Relaxed structures from a DFT study of the reaction Si-N + NH3 → Si-NH2 + H-N of one molecule with one Si-N bond in amorphous SiOCN with 11% H (modelled as Si40O40N18C10H14)

They can include metastable forms, forms that only their symmetry keeps from distorting, and reference structures, such as a clean host or a free molecule. Many lattices were held, and may come from another functional. Learned potentials proposed many of the starting structures, and made any amorphous part.

A cell of the film with the gas or its products, at a minimum along the reaction's path (10 C, 17 H, 19 N, 40 O and 40 Si atoms), relaxed in r2SCAN+rVV10:
126
Lattice="11.2097 -0.1051 0.1623 -0.1026 11.5566 -0.0833 0.1609 -0.0828 11.475" pbc="T T T"
Si 4.359 4.281 0.049
H 6.216 1.79 0.084
H 8.667 3.286 0.126
Si 5.069 6.993 0.084
C 6.107 0.71 0.267
H 1.68 5.935 0.294
H 0.163 6.628 0.323
O 11.156 1.099 0.416
O 10.22 8.996 0.356
Si 3.415 9.233 0.397
Si 0.479 9.799 0.357
Si 8.118 7.167 0.515
C 6.611 6.101 0.64
N 1.801 8.735 0.602
Si 7.866 0.278 0.859
Si 4.301 0.533 0.856
H 0.203 3.711 0.961
O 4.434 8.13 1.035
O 8.766 1.647 1.2
O 3.852 10.57 1.229
H 1.666 8.279 1.507
Si 10.365 1.622 1.702
N 4.781 4.186 1.797
O 0.412 10.38 1.907
N 11.194 3.091 1.975
O 8.76 7.16 1.974
O 4.008 1.636 2.077
O 7.722 10.904 2.118
Si 6.078 5.292 2.193
N 7.555 4.579 2.745
Si 4.424 2.966 3.011
Si 8.681 5.898 2.983
N 10.42 0.689 3.121
O 10.098 5.201 3.059
Si 11.112 3.997 3.386
O 5.732 6.417 3.351
Si 10.8 10.655 3.406
O 6.808 8.857 3.475
Si 7.829 10.115 3.531
O 8.323 2.014 3.843
O 5.874 2.746 3.758
H 0.704 7.904 3.805
N 9.473 9.574 3.796
Si 7.376 3.326 3.918
O 1.072 5.019 3.855
Si 6.614 7.454 4.274
Si 9.782 1.587 4.406
H 2.293 2.96 4.415
O 10.674 2.937 4.548
C 8.361 6.81 4.491
C 3.332 3.244 4.631
O 0.494 10.874 4.648
C 0.208 7.667 4.758
O 7.345 10.988 4.842
Si 9.611 8.168 4.851
H 3.722 2.376 5.196
Si 0.537 5.873 5.19
N 7.833 3.998 5.418
H 0.692 8.317 5.503
O 5.808 7.752 5.644
Si 8.638 5.504 5.701
N 9.725 0.583 5.786
O 4.04 5.911 5.913
Si 3.117 4.569 6.088
N 10.297 5.205 6.111
Si 8.134 0.148 6.22
O 1.676 5.371 6.234
Si 11.115 11.405 6.213
O 9.101 8.608 6.351
O 7.344 1.538 6.555
O 0.748 1.255 6.747
Si 4.773 7.125 6.721
Si 7.707 3.098 6.871
O 7.855 6.076 6.967
O 11.189 10.288 7.4
O 8.179 10.759 7.446
O 3.276 3.772 7.54
O 4.044 8.375 7.459
H 3.194 11.262 7.504
Si 10.446 4.452 7.655
H 1.507 7.597 7.716
N 6.486 3.825 7.836
Si 8.555 9.193 7.755
N 9.113 3.379 7.854
O 0.491 3.605 7.899
O 5.43 6.3 7.931
Si 6.81 5.501 8.04
Si 0.549 2.007 8.195
O 7.115 8.66 8.348
N 3.095 10.805 8.403
C 1.565 8.255 8.59
O 10.499 5.695 8.722
Si 3.202 9.118 8.665
Si 0.226 9.512 8.653
O 4.723 2.03 8.893
Si 3.272 2.832 8.904
N 2.012 1.651 8.977
C 9.728 8.655 9.112
Si 6.104 2.816 9.172
O 7.453 1.853 9.308
N 10.352 1.486 9.375
Si 8.955 2.574 9.385
C 7.695 6.115 9.474
Si 9.482 6.678 9.492
H 1.413 7.607 9.473
Si 6.971 7.798 9.71
Si 2.437 0.153 9.753
O 5.444 7.634 10.132
C 0.71 10.705 10.121
O 3.658 9.311 10.254
N 5.936 3.847 10.544
Si 10.627 0.287 10.608
C 3.059 3.522 10.643
H 2.389 4.383 10.581
H 6.238 0.199 10.725
N 8.748 3.713 10.713
Si 7.365 4.828 10.769
Si 9.202 9.368 10.769
H 0.515 5.115 11.041
N 9.008 11.069 10.999
O 3.392 0.594 11.052
H 2.52 2.717 11.143
O 9.576 6.506 11.13
N 7.775 8.495 11.137
N 0.979 5.995 11.252
O 4.11 5.778 11.377

A cell of the film with the gas or its products, at a minimum along the reaction's path (10 C, 17 H, 19 N, 40 O and 40 Si atoms), relaxed in r2SCAN+rVV10:
126
Lattice="11.2097 -0.1051 0.1623 -0.1026 11.5566 -0.0833 0.1609 -0.0828 11.475" pbc="T T T"
H 8.645 3.273 0.106
Si 5.077 7.002 0.064
C 6.089 0.705 0.235
H 1.579 6.189 0.17
O 10.217 9.009 0.329
Si 0.477 9.807 0.314
O 11.138 1.081 0.389
Si 3.417 9.243 0.353
H -0.017 6.261 0.542
Si 8.16 7.144 0.484
N 1.797 8.724 0.493
C 6.621 6.104 0.62
Si 7.851 0.272 0.821
Si 4.284 0.537 0.829
N 0.856 5.776 0.757
H 0.195 3.794 1
O 4.431 8.144 1.003
O 8.747 1.639 1.165
O 3.821 10.576 1.205
H 1.639 8.191 1.35
Si 10.347 1.623 1.669
H 1.12 6.004 1.717
N 4.769 4.197 1.774
O 8.827 7.101 1.934
O 0.437 10.361 1.875
O 3.997 1.643 2.048
N 11.156 3.084 1.96
O 7.71 10.898 2.08
Si 6.073 5.292 2.168
N 7.543 4.569 2.717
Si 4.418 2.97 2.986
Si 8.676 5.873 2.972
N 10.405 0.668 3.08
O 10.063 5.144 3.16
O 5.721 6.418 3.324
Si 11.111 3.945 3.393
O 6.806 8.852 3.431
Si 10.803 10.641 3.363
Si 7.826 10.112 3.492
O 5.874 2.732 3.72
H 0.682 7.887 3.748
O 8.338 2.02 3.819
O 1.074 4.991 3.835
N 9.47 9.564 3.752
Si 7.373 3.318 3.892
Si 6.605 7.457 4.241
Si 9.788 1.561 4.381
H 2.306 2.939 4.423
C 8.343 6.811 4.461
O 10.711 2.884 4.568
C 3.342 3.25 4.622
O 0.495 10.863 4.608
C 0.196 7.655 4.707
Si 9.601 8.162 4.812
O 7.342 10.982 4.806
H 3.758 2.397 5.192
Si 0.524 5.864 5.155
N 7.82 3.997 5.393
H 0.691 8.308 5.442
O 5.803 7.765 5.612
Si 8.629 5.502 5.67
N 9.722 0.555 5.756
O 4.038 5.924 5.897
Si 3.111 4.584 6.07
N 10.288 5.203 6.085
Si 8.129 0.138 6.19
O 1.67 5.391 6.206
Si 11.116 11.385 6.177
O 9.101 8.607 6.314
O 7.347 1.533 6.525
O 0.745 1.228 6.727
Si 4.778 7.136 6.696
Si 7.697 3.098 6.846
O 7.858 6.077 6.944
O 4.05 8.391 7.43
O 11.197 10.259 7.355
O 8.167 10.75 7.417
O 3.259 3.802 7.532
H 3.173 11.281 7.465
Si 10.439 4.449 7.625
H 1.525 7.577 7.724
Si 8.556 9.186 7.722
N 9.098 3.39 7.835
O 0.482 3.593 7.839
N 6.472 3.828 7.807
O 5.44 6.316 7.908
Si 6.812 5.501 8.016
Si 0.534 2.002 8.162
O 7.123 8.651 8.327
N 3.082 10.823 8.364
C 1.582 8.263 8.576
Si 3.218 9.142 8.633
Si 0.226 9.512 8.62
O 10.526 5.69 8.699
O 4.693 2.054 8.88
Si 3.243 2.863 8.896
N 1.995 1.667 8.955
Si 6.082 2.828 9.148
C 9.733 8.648 9.077
N 10.333 1.488 9.342
O 7.43 1.861 9.279
Si 8.937 2.577 9.362
C 7.706 6.105 9.454
Si 9.492 6.67 9.455
H 1.435 7.656 9.482
Si 2.423 0.168 9.718
Si 6.983 7.789 9.689
O 5.456 7.635 10.109
C 0.699 10.713 10.079
O 3.697 9.339 10.212
N 5.913 3.862 10.518
Si 10.61 0.289 10.573
C 3.032 3.521 10.648
H 6.214 0.198 10.692
N 8.724 3.705 10.695
H 2.281 4.316 10.694
Si 7.352 4.822 10.749
Si 9.203 9.367 10.734
O 3.378 0.592 11.021
N 8.99 11.065 10.955
H 2.573 2.662 11.136
O 9.636 6.504 11.09
N 7.796 8.473 11.116
O 4.103 5.8 11.348
H 6.36 1.704 11.53
Si 4.494 4.215 11.503

A cell of the film after the reaction (10 C, 17 H, 19 N, 40 O and 40 Si atoms), relaxed in r2SCAN+rVV10:
126
Lattice="11.2097 -0.1051 0.1623 -0.1026 11.5566 -0.0833 0.1609 -0.0828 11.475" pbc="T T T"
O 3.886 6.114 0.099
O -0.009 1.254 0.187
H 6.24 1.88 0.189
Si 4.242 4.516 0.161
Si 5.061 7.216 0.22
C 6.129 0.79 0.326
Si 0.542 9.809 0.35
O 10.25 9.09 0.386
H 8.249 3.562 0.499
N 1.831 8.699 0.544
Si 3.395 9.384 0.451
Si 8.209 7.264 0.559
C 6.567 6.351 0.791
Si 7.927 0.353 0.858
Si 4.301 0.668 0.912
H 0.407 3.693 0.994
O 4.485 8.399 1.136
O 8.821 1.715 1.214
O 3.69 10.751 1.291
H 1.696 8.114 1.37
Si 10.434 1.678 1.66
N 0.127 3.206 1.841
N 4.762 4.336 1.888
O 0.509 10.431 1.876
O 8.851 7.192 2.018
O 4.036 1.777 2.129
O 7.786 10.97 2.122
Si 6.07 5.431 2.297
N 7.535 4.672 2.833
Si 8.722 5.937 3.028
N 10.468 0.728 3.093
Si 4.46 3.085 3.089
O 10.093 5.15 3.074
Si 11.187 4.023 3.407
Si 10.867 10.687 3.356
O 5.739 6.528 3.481
O 6.876 8.951 3.543
Si 7.906 10.203 3.549
O 5.918 2.82 3.817
H 0.761 7.968 3.849
N 9.538 9.627 3.786
O 8.4 2.105 3.909
O 1.102 5.095 3.884
Si 7.421 3.403 4.01
Si 6.682 7.55 4.349
Si 9.875 1.628 4.406
H 2.355 3.065 4.536
C 8.422 6.866 4.536
O 10.782 2.96 4.572
O 0.597 10.845 4.566
C 3.396 3.361 4.729
C 0.25 7.726 4.792
Si 9.664 8.234 4.867
O 7.474 11.1 4.874
Si 0.571 5.937 5.228
H 3.799 2.502 5.298
N 7.896 4.053 5.528
H 0.731 8.364 5.549
O 5.91 7.868 5.733
N 9.887 0.633 5.812
Si 8.688 5.574 5.774
O 4.093 6.047 5.993
Si 0.08 11.48 5.979
Si 3.177 4.698 6.168
N 10.345 5.262 6.171
Si 8.281 0.232 6.26
O 1.728 5.487 6.274
O 9.129 8.703 6.354
O 1.084 1.17 6.577
O 7.522 1.61 6.702
Si 4.852 7.251 6.789
Si 7.788 3.191 7.027
O 7.92 6.177 7.042
O 0.138 10.369 7.181
O 4.151 8.522 7.515
O 8.328 10.855 7.499
H 3.254 11.372 7.52
O 3.319 3.93 7.643
O 0.524 3.516 7.65
Si 10.525 4.501 7.716
H 1.673 7.619 7.782
Si 8.63 9.262 7.784
N 6.513 3.933 7.912
Si 0.729 1.933 7.983
O 5.488 6.424 8.006
N 9.123 3.582 8.086
Si 6.861 5.608 8.111
O 7.176 8.801 8.409
N 3.171 10.925 8.425
H 9.79 0.75 8.495
C 1.691 8.312 8.629
Si 0.332 9.551 8.647
Si 3.295 9.246 8.716
O 10.614 5.771 8.779
N 10.592 1.099 9.023
N 2.076 1.763 8.996
Si 3.302 2.991 9.008
O 4.766 2.203 9.051
C 9.816 8.72 9.119
Si 6.134 3.029 9.325
Si 9.552 6.75 9.537
H 1.548 7.717 9.543
O 7.567 2.203 9.607
C 7.723 6.25 9.553
Si 2.515 0.254 9.787
Si 8.992 3.155 9.787
Si 7.002 7.928 9.765
H 0.263 3.033 10.081
O 5.477 7.763 10.22
C 0.83 10.708 10.155
O 3.721 9.493 10.312
N 10.567 3.311 10.457
Si 10.739 0.263 10.551
N 5.756 4.16 10.57
C 2.954 3.724 10.733
H 2.252 4.568 10.664
H 6.236 0.334 10.763
Si 9.264 9.448 10.77
Si 7.143 5.128 10.917
N 9.067 11.153 10.959
O 3.445 0.776 11.07
H 10.598 4.106 11.087
H 2.44 2.899 11.231
N 8.42 4.091 11.155
O 9.696 6.625 11.169
N 7.849 8.592 11.173

A cell of the film after the gas was taken out (10 C, 14 H, 18 N, 40 O and 40 Si atoms), relaxed in r2SCAN+rVV10:
122
Lattice="11.2097 -0.1051 0.1623 -0.1026 11.5566 -0.0833 0.1609 -0.0828 11.475" pbc="T T T"
H 8.628 3.262 0.133
Si 4.341 4.311 0.064
Si 5.09 7.014 0.098
C 6.074 0.676 0.271
Si 0.477 9.78 0.349
O 11.131 1.096 0.409
O 10.202 9.022 0.372
Si 3.388 9.222 0.388
Si 8.175 7.149 0.508
N 1.774 8.662 0.501
C 6.632 6.108 0.648
Si 7.845 0.263 0.848
Si 4.264 0.528 0.869
H 0.067 3.743 0.933
O 4.441 8.159 1.034
O 8.737 1.635 1.196
O 3.748 10.575 1.235
H 1.609 8.059 1.309
Si 10.336 1.617 1.692
N 4.783 4.195 1.806
O 0.459 10.357 1.903
N 11.136 3.107 1.954
O 8.8 7.142 1.974
O 3.998 1.642 2.087
O 7.723 10.891 2.108
Si 6.088 5.295 2.196
N 7.563 4.576 2.745
Si 4.43 2.97 3.018
Si 8.688 5.893 2.991
N 10.424 0.673 3.103
O 10.098 5.192 3.124
Si 11.116 3.978 3.39
O 5.736 6.417 3.356
Si 10.822 10.641 3.389
O 6.818 8.855 3.47
Si 7.842 10.111 3.523
O 5.888 2.733 3.746
O 8.347 2.02 3.843
O 1.088 4.994 3.849
H 0.701 7.89 3.779
N 9.487 9.569 3.784
Si 7.386 3.322 3.917
Si 6.619 7.457 4.274
Si 9.801 1.569 4.401
H 2.32 2.949 4.458
C 8.36 6.812 4.492
O 10.716 2.903 4.551
O 0.51 10.872 4.635
C 3.357 3.256 4.657
C 0.212 7.656 4.736
Si 9.619 8.163 4.842
O 7.362 10.987 4.834
H 3.771 2.403 5.228
Si 0.538 5.864 5.172
N 7.829 3.997 5.42
H 0.706 8.302 5.477
O 5.818 7.765 5.646
Si 8.639 5.502 5.698
N 9.74 0.57 5.781
O 4.044 5.934 5.936
Si 3.122 4.591 6.102
N 10.299 5.198 6.103
Si 8.147 0.144 6.217
O 1.678 5.389 6.227
Si 11.131 11.391 6.205
O 9.117 8.606 6.344
O 7.359 1.534 6.554
Si 4.79 7.146 6.733
O 0.762 1.234 6.755
Si 7.701 3.1 6.874
O 7.87 6.074 6.972
O 11.207 10.267 7.385
O 8.189 10.753 7.442
O 4.07 8.403 7.468
H 3.179 11.293 7.503
O 3.261 3.813 7.567
Si 10.444 4.453 7.649
H 1.537 7.595 7.732
N 6.475 3.83 7.833
Si 8.571 9.187 7.751
N 9.102 3.393 7.863
O 0.486 3.595 7.867
O 5.454 6.322 7.941
Si 6.823 5.502 8.045
Si 0.537 2.005 8.19
O 7.136 8.652 8.351
N 3.089 10.834 8.402
C 1.591 8.268 8.593
Si 0.237 9.515 8.649
O 10.532 5.693 8.721
Si 3.224 9.15 8.666
O 4.684 2.07 8.924
Si 3.236 2.878 8.934
N 1.993 1.678 8.995
C 9.745 8.65 9.109
Si 6.082 2.834 9.178
O 7.428 1.863 9.309
N 10.334 1.486 9.364
Si 8.937 2.577 9.388
C 7.717 6.106 9.483
Si 9.506 6.669 9.496
H 1.451 7.649 9.492
Si 6.99 7.789 9.713
Si 2.427 0.176 9.756
O 5.463 7.644 10.139
C 0.705 10.71 10.117
O 3.687 9.345 10.251
N 5.915 3.866 10.55
Si 10.611 0.286 10.597
H 6.195 0.158 10.733
C 3.013 3.569 10.68
N 8.728 3.703 10.726
H 2.32 4.421 10.685
Si 7.356 4.827 10.779
Si 9.203 9.371 10.761
N 8.987 11.07 10.978
O 3.377 0.623 11.054
O 9.653 6.5 11.129
N 7.801 8.473 11.137
H 2.508 2.739 11.173
O 4.118 5.811 11.394
H 6.336 1.674 11.55

A cell of the film with the gas or its products, at a minimum along the reaction's path (10 C, 17 H, 19 N, 40 O and 40 Si atoms), relaxed in r2SCAN+rVV10:
126
Lattice="11.2097 -0.1051 0.1623 -0.1026 11.5566 -0.0833 0.1609 -0.0828 11.475" pbc="T T T"
O 3.987 5.939 0.091
H 6.199 1.849 0.237
Si 4.398 4.362 0.202
Si 5.094 7.083 0.265
C 6.087 0.763 0.385
O 10.234 9.102 0.426
Si 0.493 9.907 0.416
Si 3.397 9.3 0.488
O 11.119 0.906 0.583
Si 8.212 7.24 0.647
N 1.779 8.764 0.569
C 6.651 6.215 0.82
Si 7.857 0.324 0.954
Si 4.283 0.593 0.963
H 0.285 3.615 1.024
O 4.425 8.233 1.172
O 8.741 1.67 1.34
O 3.77 10.645 1.339
H 1.595 8.194 1.397
Si 10.337 1.59 1.784
N 0.013 3.148 1.887
N 4.821 4.236 1.938
O 0.476 10.371 2.019
O 8.894 7.152 2.086
O 7.719 10.856 2.139
O 4.016 1.697 2.192
Si 6.111 5.342 2.343
N 7.573 4.607 2.877
Si 4.465 3.006 3.138
Si 8.731 5.888 3.089
N 10.401 0.679 3.22
O 10.116 5.135 3.193
Si 11.161 3.943 3.467
O 5.744 6.443 3.516
Si 10.847 10.677 3.495
O 6.861 8.859 3.577
Si 7.859 10.136 3.566
H 0.726 7.875 3.748
O 5.914 2.772 3.889
O 1.124 4.983 3.908
N 9.504 9.603 3.904
O 8.365 2.055 3.987
Si 7.414 3.358 4.054
Si 6.668 7.474 4.397
Si 9.816 1.577 4.515
H 2.353 3.014 4.563
C 8.404 6.811 4.583
O 10.754 2.898 4.66
C 0.27 7.67 4.727
O 0.564 10.965 4.728
O 7.314 11.138 4.747
C 3.396 3.294 4.76
Si 9.673 8.157 4.891
Si 0.61 5.893 5.213
H 3.795 2.436 5.333
H 0.781 8.34 5.437
N 7.897 4.019 5.562
Si 8.702 5.532 5.813
O 5.919 7.809 5.794
N 9.73 0.535 5.881
O 4.144 5.977 6.003
Si 8.091 0.14 6.19
Si 3.211 4.645 6.181
N 10.378 5.261 6.187
O 1.776 5.467 6.26
Si 11.268 -0.141 6.397
O 9.233 8.49 6.442
O 7.436 1.546 6.736
Si 4.858 7.174 6.846
O 0.59 1.276 7.037
Si 7.818 3.123 7.026
O 7.957 6.112 7.108
O 0.112 10.305 7.228
O 7.919 10.528 7.216
O 4.11 8.412 7.582
H 3.267 11.304 7.576
O 3.408 3.88 7.651
Si 10.544 4.544 7.734
Si 8.485 9.068 7.739
O 0.654 3.76 7.905
H 1.588 7.588 7.873
N 9.236 3.446 7.992
N 6.607 3.865 7.994
O 5.497 6.318 8.047
H 9.848 0.692 8.092
Si 6.892 5.546 8.175
Si 0.658 2.215 8.401
O 7.086 8.623 8.455
H 9.531 10.709 8.489
N 3.152 10.859 8.478
C 1.634 8.281 8.72
Si 0.288 9.536 8.722
O 10.548 5.766 8.838
Si 3.266 9.179 8.772
N 9.619 0.104 8.891
N 2.163 1.75 9.015
Si 3.404 2.933 9.013
H 8.645 0.303 9.132
O 4.853 2.118 9.06
C 9.723 8.727 9.17
Si 6.228 2.909 9.36
O 7.642 2.043 9.58
C 7.731 6.187 9.621
Si 9.514 6.759 9.593
H 1.504 7.689 9.638
Si 9.118 2.863 9.653
Si 2.479 0.23 9.811
N 10.633 2.033 9.834
Si 6.983 7.829 9.859
C 0.731 10.797 10.137
O 5.459 7.669 10.284
O 3.735 9.402 10.351
Si 10.591 0.393 10.593
N 5.998 3.946 10.707
H 2.415 4.459 10.741
H 6.207 0.276 10.834
C 3.116 3.614 10.756
Si 9.201 9.459 10.86
N 8.799 3.936 10.954
Si 7.377 4.958 10.959
O 3.407 0.669 11.135
N 8.967 11.133 11.112
H 2.603 2.773 11.222
O 9.679 6.583 11.232
H 9.623 4.428 11.296
N 7.816 8.537 11.254

A cell of the film with the gas or its products, at a minimum along the reaction's path (10 C, 17 H, 19 N, 40 O and 40 Si atoms), relaxed in r2SCAN+rVV10:
126
Lattice="11.2097 -0.1051 0.1623 -0.1026 11.5566 -0.0833 0.1609 -0.0828 11.475" pbc="T T T"
H 6.288 1.786 0.144
Si 4.433 4.381 0.179
Si 5.165 7.091 0.2
C 6.177 0.711 0.354
O 0.028 1.295 0.427
O 10.317 9.04 0.516
Si 3.467 9.282 0.52
Si 0.571 9.838 0.51
Si 8.237 7.22 0.637
N 1.862 8.726 0.683
C 6.695 6.195 0.77
Si 7.952 0.286 0.912
Si 4.37 0.587 0.971
H 0.166 3.798 1.099
O 4.515 8.214 1.16
O 8.792 1.637 1.336
O 3.847 10.642 1.347
H 1.712 8.159 1.519
Si 10.37 1.692 1.844
N 4.852 4.284 1.924
O 7.878 10.684 1.953
N 11.166 3.183 2.116
O 8.896 7.21 2.093
O 0.51 10.415 2.062
O 4.114 1.711 2.177
Si 6.14 5.407 2.324
N 7.612 4.711 2.877
Si 4.532 3.037 3.122
Si 8.751 5.997 3.146
N 10.489 0.742 3.252
O 10.12 5.229 3.355
O 5.785 6.526 3.481
Si 7.9 10.168 3.475
Si 10.859 10.708 3.537
Si 11.184 4.04 3.559
O 6.847 8.955 3.631
O 5.995 2.803 3.843
H 0.714 7.89 3.806
O 8.539 2.25 3.901
N 9.511 9.654 3.941
Si 7.471 3.447 4.019
O 1.165 5.083 3.952
O 7.474 -0.098 4.418
Si 6.671 7.55 4.421
Si 9.9 1.664 4.547
H 2.406 3.001 4.528
C 8.415 6.921 4.644
O 10.883 2.944 4.738
C 3.44 3.304 4.747
C 0.284 7.725 4.804
O 0.526 10.931 4.802
Si 9.691 8.257 5.02
H 3.842 2.446 5.32
Si 0.612 5.944 5.284
N 7.879 4.085 5.548
H 0.832 8.402 5.476
Si 8.707 5.585 5.828
O 5.865 7.819 5.791
Si 8.006 0.173 5.925
N 9.692 0.612 5.897
O 4.114 5.974 6.039
Si 3.192 4.634 6.196
N 10.373 5.271 6.22
O 1.748 5.433 6.333
Si 11.214 -0.08 6.422
O 7.674 10.304 6.534
O 7.359 1.558 6.593
O 9.408 8.613 6.596
O 0.731 1.353 6.843
Si 4.844 7.178 6.862
Si 7.773 3.124 6.96
O 7.947 6.148 7.11
O 4.109 8.42 7.603
O 11.199 10.438 7.589
H 3.249 11.322 7.604
O 3.351 3.842 7.655
Si 10.515 4.502 7.749
H 1.566 7.687 7.819
Si 8.52 9.398 7.77
N 9.212 3.367 7.92
O 0.576 3.686 8.028
N 6.593 3.881 7.965
O 5.499 6.34 8.065
Si 6.897 5.569 8.172
H 9.092 0.27 8.272
Si 0.626 2.086 8.307
H 7.417 11.412 8.385
O 7.152 8.781 8.483
N 3.201 10.879 8.514
N 8.372 11.111 8.58
C 1.626 8.349 8.689
Si 3.275 9.192 8.785
Si 0.253 9.574 8.782
O 10.546 5.718 8.854
O 4.801 2.126 9.039
Si 3.34 2.92 9.028
N 2.096 1.714 9.073
C 9.783 8.702 9.231
Si 6.181 2.917 9.311
N 10.454 1.577 9.532
O 7.545 1.968 9.487
Si 9.054 2.677 9.519
C 7.762 6.212 9.605
Si 9.555 6.774 9.584
H 1.474 7.715 9.576
H 8.511 11.198 9.606
Si 7.068 7.898 9.829
Si 2.531 0.217 9.864
O 5.539 7.753 10.262
C 0.814 10.769 10.266
O 3.716 9.392 10.377
N 6.025 3.927 10.685
H 6.251 0.172 10.826
Si 10.777 0.37 10.768
C 3.118 3.62 10.774
N 8.838 3.826 10.804
H 2.422 4.47 10.771
Si 7.434 4.923 10.903
Si 9.333 9.385 10.901
H 9.681 4.343 11.059
N 9.16 11.116 11.099
O 3.486 0.684 11.152
O 9.693 6.524 11.237
H 2.614 2.791 11.272
N 7.889 8.551 11.27
O 4.207 5.876 11.47

A cell of the film with the gas or its products, at a minimum along the reaction's path (10 C, 17 H, 19 N, 40 O and 40 Si atoms), relaxed in r2SCAN+rVV10:
126
Lattice="11.2097 -0.1051 0.1623 -0.1026 11.5566 -0.0833 0.1609 -0.0828 11.475" pbc="T T T"
O 3.985 5.937 0.069
H 6.123 1.842 0.235
Si 4.397 4.361 0.189
Si 5.082 7.09 0.25
C 6.014 0.759 0.409
Si 0.491 9.99 0.424
Si 3.35 9.292 0.49
O 10.153 9.325 0.473
O 10.931 0.739 0.565
Si 8.201 7.252 0.63
N 1.721 8.767 0.552
C 6.644 6.224 0.808
H 0.195 3.569 0.927
Si 7.749 0.343 1.005
Si 4.216 0.592 0.988
O 4.393 8.228 1.159
O 8.665 1.656 1.34
H 1.53 8.208 1.386
O 3.709 10.64 1.352
Si 10.271 1.549 1.764
N 4.82 4.239 1.928
N 11.189 2.992 1.967
O 0.532 10.406 2.04
O 8.861 7.18 2.078
O 7.744 10.832 2.131
O 3.978 1.705 2.206
Si 6.113 5.346 2.335
N 7.575 4.611 2.874
Si 4.457 3.017 3.137
O 10.133 5.139 3.054
Si 8.743 5.894 3.064
N 10.366 0.665 3.206
Si 11.15 3.931 3.379
O 5.758 6.452 3.507
Si 10.877 10.691 3.513
O 6.886 8.862 3.582
Si 7.899 10.127 3.585
O 1.108 4.966 3.849
H 0.744 7.894 3.755
O 5.913 2.772 3.87
N 9.538 9.592 3.884
O 8.353 2.045 3.992
Si 7.414 3.358 4.051
Si 6.692 7.47 4.393
Si 9.819 1.575 4.511
O 10.737 2.915 4.589
H 2.353 3.032 4.556
C 8.435 6.805 4.573
C 0.286 7.658 4.726
O 0.557 10.998 4.737
C 3.401 3.299 4.751
O 7.369 11.107 4.791
Si 9.698 8.161 4.89
Si 0.618 5.868 5.172
H 3.788 2.43 5.316
H 0.797 8.306 5.456
N 7.9 4.021 5.557
Si 8.718 5.527 5.804
O 5.944 7.798 5.79
N 9.76 0.566 5.894
O 4.16 5.971 6.011
Si 8.14 0.16 6.228
Si 3.225 4.636 6.171
N 10.391 5.249 6.167
O 1.79 5.45 6.21
O 9.215 8.545 6.42
Si 11.294 -0.115 6.452
O 7.44 1.557 6.738
Si 4.881 7.17 6.843
O 0.751 1.342 6.893
Si 7.834 3.126 7.025
O 7.986 6.111 7.105
O 0.303 10.24 7.161
O 7.982 10.609 7.322
O 3.418 3.874 7.641
O 4.145 8.411 7.583
H 3.255 11.277 7.559
Si 10.563 4.539 7.72
Si 8.52 9.113 7.75
O 0.67 3.755 7.866
H 1.629 7.566 7.885
N 9.244 3.457 7.997
N 6.622 3.863 7.994
O 5.53 6.323 8.046
Si 6.919 5.541 8.168
Si 0.66 2.187 8.322
O 7.116 8.637 8.443
H 9.278 0.715 8.525
H 9.646 10.754 8.483
N 3.219 10.858 8.481
C 1.673 8.261 8.73
Si 0.354 9.542 8.69
N 10.067 0.124 8.768
O 10.565 5.766 8.827
Si 3.295 9.174 8.773
N 2.162 1.734 8.996
Si 3.403 2.919 8.997
O 4.863 2.116 9.06
C 9.767 8.73 9.152
Si 6.242 2.904 9.356
O 7.664 2.042 9.597
C 7.751 6.189 9.618
Si 9.537 6.762 9.583
Si 9.145 2.879 9.663
H 1.548 7.683 9.656
Si 2.503 0.224 9.789
Si 6.979 7.819 9.829
N 10.689 2.117 9.861
C 0.789 10.791 10.132
H 8.268 -0.129 10.212
O 5.459 7.674 10.268
Si 10.673 0.419 10.431
O 3.733 9.405 10.364
C 3.116 3.612 10.737
N 6.005 3.942 10.705
H 2.421 4.461 10.714
Si 9.188 9.444 10.798
H 6.122 0.245 10.869
N 8.753 11.173 10.932
N 8.805 3.954 10.965
Si 7.376 4.961 10.956
O 3.385 0.682 11.14
H 2.594 2.778 11.205
O 9.706 6.645 11.231
N 7.809 8.542 11.22
H 9.628 4.452 11.303
